Relaxed crystal structures

Pt2Si (I4/mmm), relaxed in PBEsol:
{"group": "I4/mmm", "cell": {"a": 3.932, "c": 5.934}, "sites": [["Pt", "4d", 0, 0.5, 0.25], ["Si", "2a", 0, 0, 0]]}

AuSi (Cmcm), relaxed in r2SCAN:
{"group": "Cmcm", "cell": {"a": 8.036, "b": 9.312, "c": 4.705}, "sites": [["Au", "8g", 0.2146, 0.1708, 0.25], ["Si", "8g", 0.1484, 0.9133, 0.25]]}

AuSi (Cmcm), relaxed in r2SCAN:
{"group": "Cmcm", "cell": {"a": 3.719, "b": 10.971, "c": 3.808}, "sites": [["Au", "4c", 0, 0.1991, 0.25], ["Si", "4c", 0, 0.5622, 0.25]]}
